Relaxed point defects in ZnTa2N4 (Fd-3m)

Each is one defect in a periodic cell, named by the atoms that it adds and removes. Nearby atoms may have rearranged, and its site needn't be the most stable one. Unless it was free, the lattice is the bulk crystal's, which may come from another functional.

Ta in place of one N atom (N47Ta25Zn12, charge +8), loosely relaxed in r2SCAN:
84
Lattice="-8.7283 -4.3642 4.3642 -4.3642 4.3642 8.7283 -4.3642 8.7283 -4.3642" pbc="T T T"
Ta -4.54 6.372 -2.26
N -6.494 6.632 -2.127
Ta -6.567 6.605 -0.125
N -4.504 6.629 -0.134
N -6.414 8.643 -0.13
Ta -2.23 2.351 -0.014
Ta -8.624 4.308 -0.008
N -4.28 2.04 0.094
N -10.909 4.233 0.064
N -6.662 4.443 0.1
N -8.632 6.444 0.124
Zn -12.656 5.112 0.437
Zn -7.683 9.797 1.043
Zn -7.661 1.162 1.098
N -4.184 0.078 2.071
N -11.021 2.132 2.071
N -2.24 2.119 2.111
Ta -6.306 4.375 2.138
N -8.928 4.536 2.094
N -6.593 6.469 2.091
Ta -8.478 6.604 2.142
N -8.838 -0.048 2.226
Ta -10.862 0.051 2.231
Ta -2.104 0.121 2.159
Ta -4.303 2.157 2.245
N -6.428 2.318 2.246
Ta -10.923 3.994 2.17
N -13.027 4.234 2.184
N -4.409 4.269 2.254
N -8.848 8.58 2.268
Zn -5.414 -1.057 3.318
Zn -5.384 7.621 3.303
Zn -9.001 3.901 4.083
N -8.906 -2.001 4.186
N -6.537 4.277 4.228
N -10.996 4.535 4.166
N -8.881 6.566 4.211
N -10.825 8.579 4.244
N -10.866 -0.044 4.254
Ta -6.535 2.248 4.265
N -4.49 2.247 4.263
Ta -8.711 8.596 4.381
N -6.65 8.779 4.447
N -8.668 10.742 4.424
Ta -8.615 0.032 4.467
N -6.612 0.072 4.526
N -8.622 2.037 4.468
Ta -13.1 4.309 4.467
Ta -4.304 4.386 4.497
N -12.968 6.444 4.46
Ta -10.95 6.603 4.616
Zn -11.995 1.162 5.432
Zn -12.049 9.796 5.408
Zn -7.553 5.53 5.541
N -12.993 4.443 6.43
N -8.646 8.779 6.442
N -8.565 0.072 6.475
N -6.63 2.164 6.462
N -4.271 4.454 6.494
N -11 6.469 6.5
Ta -13.216 6.605 6.524
Ta -6.505 0.296 6.586
Ta -8.835 2.239 6.555
N -8.864 4.273 6.557
N -15.218 6.633 6.598
N -6.457 6.724 6.638
N -10.848 2.319 6.665
N -13.222 8.643 6.678
Ta -10.956 4.374 6.784
Zn -5.458 3.257 7.63
Zn -9.772 -1.057 7.674
Zn -9.789 7.621 7.71
N -8.828 2.246 8.601
Ta -15.352 6.372 8.553
N -13.226 6.629 8.587
N -10.839 4.271 8.682
N -12.997 2.041 8.81
Ta -10.845 2.167 8.799
Ta -8.585 4.385 8.774
N -6.593 4.455 8.821
N -11.015 0.08 8.908
N -10.982 2.119 10.855
Ta -13.116 2.342 10.861
Ta -10.933 0.122 10.988

Ta in place of one Zn atom (N48Ta25Zn11, charge +3), loosely relaxed in r2SCAN:
84
Lattice="-8.7283 -4.3642 4.3642 -4.3642 4.3642 8.7283 -4.3642 8.7283 -4.3642" pbc="T T T"
Ta -4.358 6.454 -2.187
N -6.447 6.65 -2.09
N -4.46 6.649 -0.106
N -6.439 8.637 -0.113
Ta -2.245 2.168 -0.01
N -10.866 4.323 -0.04
Ta -8.664 4.376 -0.015
Ta -6.525 6.575 -0.022
N -4.264 2.095 0.091
N -6.643 4.454 0.083
N -8.635 6.454 0.093
Zn -7.638 1.094 1.091
Ta -12.001 5.457 1.087
Zn -7.637 9.819 1.086
N -4.257 0.095 2.09
N -11.007 2.083 2.087
N -2.272 2.091 2.08
N -8.626 4.454 2.086
N -6.642 6.458 2.089
Ta -10.883 -0.032 2.21
Ta -2.235 -0.011 2.165
Ta -4.342 2.197 2.197
N -13.132 4.325 2.222
Ta -6.535 4.345 2.167
Ta -8.652 6.532 2.18
N -10.869 6.583 2.221
N -8.821 -0.103 2.286
N -6.448 2.273 2.269
N -4.453 4.275 2.272
N -8.832 8.622 2.271
Zn -5.453 -1.09 3.271
Zn -9.818 3.272 3.271
Zn -5.453 7.637 3.267
N -8.771 -2.144 4.32
N -10.805 -0.111 4.267
Ta -6.533 2.179 4.336
N -4.456 2.274 4.269
N -6.453 4.264 4.264
N -8.828 6.635 4.26
N -10.816 8.624 4.257
Ta -8.738 8.703 4.332
Ta -8.727 0.057 4.384
N -8.639 2.078 4.45
Ta -13.088 4.373 4.42
Ta -4.387 4.36 4.354
Ta -10.91 6.553 4.443
N -6.64 0.091 4.456
N -10.999 4.456 4.464
N -12.995 6.453 4.454
N -6.635 8.822 4.451
N -8.63 10.811 4.459
Zn -11.994 1.094 5.447
Zn -7.636 5.444 5.451
Zn -12.002 9.823 5.45
N -6.636 2.083 6.45
N -13.002 4.453 6.443
N -4.272 4.459 6.446
N -8.632 0.096 6.452
Ta -6.541 0.066 6.549
Ta -8.731 2.205 6.544
N -10.998 6.453 6.451
N -8.637 8.819 6.454
N -10.815 2.27 6.641
N -8.822 4.271 6.642
Ta -10.922 4.361 6.552
N -15.182 6.644 6.647
Ta -13.137 6.578 6.56
N -6.441 6.635 6.644
N -13.196 8.637 6.646
Zn -9.816 -1.09 7.635
Zn -5.45 3.266 7.631
Zn -9.819 7.634 7.636
N -8.822 2.276 8.633
N -10.816 4.263 8.64
N -13.194 6.649 8.629
Ta -10.888 2.182 8.71
Ta -8.738 4.36 8.721
Ta -15.274 6.467 8.738
N -11.004 0.083 8.832
N -13.003 2.095 8.824
N -6.64 4.452 8.812
Ta -10.931 0.005 10.844
N -11.005 2.085 10.818
Ta -13.083 2.199 10.834
